Relaxed crystal structures

InTi3S6 (P-31m), relaxed in r2SCAN:
{"group": "P-31m", "cell": {"a": 5.926, "c": 7.649}, "sites": [["In", "1b", 0, 0, 0.5], ["Ti", "1a", 0, 0, 0], ["Ti", "2c", "1/3", "2/3", 0], ["S", "6k", 0.3337, 0, 0.1865]]}

InAl3S6 (P31), relaxed in r2SCAN:
{"group": "P3_1", "cell": {"a": 6.629, "c": 17.998}, "sites": [["Al", "3a", 0.995, 0.3425, 0], ["In", "3a", 0.6891, 0.6688, 0.9734], ["Al", "3a", 0.6616, 0.9743, 0.1698], ["Al", "3a", -0.0062, 0.6548, 0.1631], ["S", "3a", 0.3352, -0.0154, 0.1484], ["S", "3a", 0.9776, 0.3149, 0.1272], ["S", "3a", 0.6776, 0.6696, 0.1221], ["S", "3a", 0.3152, 0.3744, 0.3005], ["S", "3a", 0.703, 1.0024, 0.2962], ["S", "3a", 0.9675, 0.6298, 0.291]]}

InAl2BS6 (P31), relaxed in r2SCAN:
{"group": "P3_1", "cell": {"a": 6.393, "c": 17.316}, "sites": [["B", "3a", 0.9867, 0.3213, 0], ["In", "3a", 0.6826, 0.6522, 0.9732], ["Al", "3a", 0.6694, 0.9536, 0.1689], ["Al", "3a", 0.9868, 0.629, 0.1639], ["S", "3a", 0.3356, 0.9788, 0.1514], ["S", "3a", 0.9893, 0.2948, 0.1173], ["S", "3a", 0.6502, 0.6215, 0.1224], ["S", "3a", 0.3701, 0.4264, 0.3047], ["S", "3a", 0.7328, 0.9837, 0.2994], ["S", "3a", 0.9454, 0.6238, 0.2983]]}

Be4In3AlB4S16 (P-4), relaxed in r2SCAN:
{"group": "P-4", "cell": {"a": 7.182, "c": 9.521}, "sites": [["Al", "1a", 0, 0, 0], ["In", "1c", 0.5, 0.5, 0], ["In", "2g", 0, 0.5, 0.4984], ["B", "1b", 0, 0, 0.5], ["B", "1d", 0.5, 0.5, 0.5], ["B", "2g", 0, 0.5, 0.006], ["Be", "4h", 0.2476, 0.2473, 0.2484], ["S", "4h", 0.2819, 0.0074, 0.1206], ["S", "4h", 0.7932, 0.5043, 0.1351], ["S", "4h", 0.7952, 0.0039, 0.6324], ["S", "4h", 0.2929, 0.5065, 0.6324]]}

BeInBS4 (I-4), relaxed in r2SCAN:
{"group": "I-4", "cell": {"a": 5.156, "c": 9.426}, "sites": [["In", "2a", 0, 0, 0], ["B", "2b", 0, 0, 0.5], ["Be", "2c", 0, 0.5, 0.25], ["S", "8g", 0.2873, 0.3024, 0.1317]]}

InAlSi2S6 (P1), relaxed in r2SCAN:
{"group": "P1", "cell": {"a": 6.272, "b": 6.128, "c": 6.323, "alpha": 98.07, "beta": 101.36, "gamma": 100.74}, "sites": [["In", "1a", 0.01, 0.98, 0.97], ["Al", "1a", 0.1842, 0.4401, 0.5331], ["Si", "1a", 0.5977, 0.1717, 0.3865], ["Si", "1a", 0.444, 0.5963, 0.1114], ["S", "1a", 0.5616, 0.2872, 0.0772], ["S", "1a", 0.135, 0.5501, 0.2025], ["S", "1a", 0.2924, 0.1102, 0.4846], ["S", "1a", 0.4142, 0.708, 0.808], ["S", "1a", 0.8567, 0.3822, 0.6374], ["S", "1a", 0.7047, 0.8555, 0.336]]}

BeIn2Si5S12 (P1), relaxed in r2SCAN:
{"group": "P1", "cell": {"a": 7.925, "b": 7.925, "c": 7.881, "alpha": 73.02, "beta": 73.54, "gamma": 73.13}, "sites": [["In", "1a", 0.01, 0.01, 0], ["In", "1a", 0.4912, 0.4308, 0.4947], ["Be", "1a", 0.423, 0.145, 0.0131], ["Si", "1a", 0.0089, 0.4104, 0.1573], ["Si", "1a", 0.1661, -0.0146, 0.4202], ["Si", "1a", 0.9214, 0.6485, 0.51], ["Si", "1a", 0.5127, 0.9117, 0.6672], ["Si", "1a", 0.6575, 0.4869, 0.9367], ["S", "1a", 0.9247, 0.1829, 0.3587], ["S", "1a", 0.3478, 0.9103, 0.195], ["S", "1a", 0.1946, 0.3328, 0.933], ["S", "1a", 0.426, 0.6791, 0.8521], ["S", "1a", 0.8482, 0.4121, 0.699], ["S", "1a", 0.6924, 0.8373, 0.4242], ["S", "1a", 0.5802, 0.2569, 0.1133], ["S", "1a", 0.1108, 0.5634, 0.2786], ["S", "1a", 0.2726, 0.0918, 0.5821], ["S", "1a", 0.0725, 0.7595, 0.6196], ["S", "1a", 0.6064, 0.067, 0.7766], ["S", "1a", 0.7717, 0.6025, 0.0825]]}

MgInAlSiS6 (P31), relaxed in r2SCAN:
{"group": "P3_1", "cell": {"a": 6.751, "c": 17.373}, "sites": [["Si", "3a", 0.9769, 0.31, 0], ["In", "3a", 0.6651, 0.6629, 0.9697], ["Al", "3a", 0.6637, 0.9621, 0.1602], ["Mg", "3a", 0.9981, 0.6541, 0.1357], ["S", "3a", 0.3626, 0.0129, 0.157], ["S", "3a", -0.0057, 0.2795, 0.1228], ["S", "3a", 0.6296, 0.6405, 0.1145], ["S", "3a", 0.3528, 0.395, 0.3158], ["S", "3a", 0.7286, 0.9864, 0.2918], ["S", "3a", 0.9515, 0.6161, 0.2882]]}

BeInAlSiS6 (P31), relaxed in r2SCAN:
{"group": "P3_1", "cell": {"a": 6.545, "c": 16.969}, "sites": [["Si", "3a", 0.981, 0.3196, 0], ["In", "3a", 0.6573, 0.6682, 0.9713], ["Be", "3a", 0.6657, 0.9643, 0.1676], ["Al", "3a", -0.0002, 0.6593, 0.1353], ["S", "3a", 0.3564, 0.9882, 0.155], ["S", "3a", 0.9719, 0.2917, 0.1262], ["S", "3a", 0.6608, 0.6715, 0.1202], ["S", "3a", 0.3288, 0.3829, 0.3198], ["S", "3a", 0.7298, -0.009, 0.2925], ["S", "3a", 0.9398, 0.5969, 0.2837]]}

InAlSi2S6 (I4/mcm), relaxed in r2SCAN:
{"group": "I4/mcm", "cell": {"a": 7.921, "c": 17.028}, "sites": [["In", "4a", 0, 0, 0.25], ["Al", "4b", 0, 0.5, 0.25], ["Si", "8g", 0, 0.5, 0.082], ["S", "8h", 0.1444, 0.6444, 0], ["S", "16l", 0.1486, 0.6486, 0.3389]]}

InAlSi2S6 (R3), relaxed in r2SCAN:
{"group": "R3", "cell": {"a": 6.1, "c": 19.974}, "sites": [["In", "3a", 0, 0, 0.3333], ["Al", "3a", 0, 0, 0.666], ["Si", "3a", 0, 0, 0.0553], ["Si", "3a", 0, 0, 0.9436], ["S", "9b", 0.353, 0.0238, 0.0798], ["S", "9b", 0.6696, 0.0222, 0.9194]]}
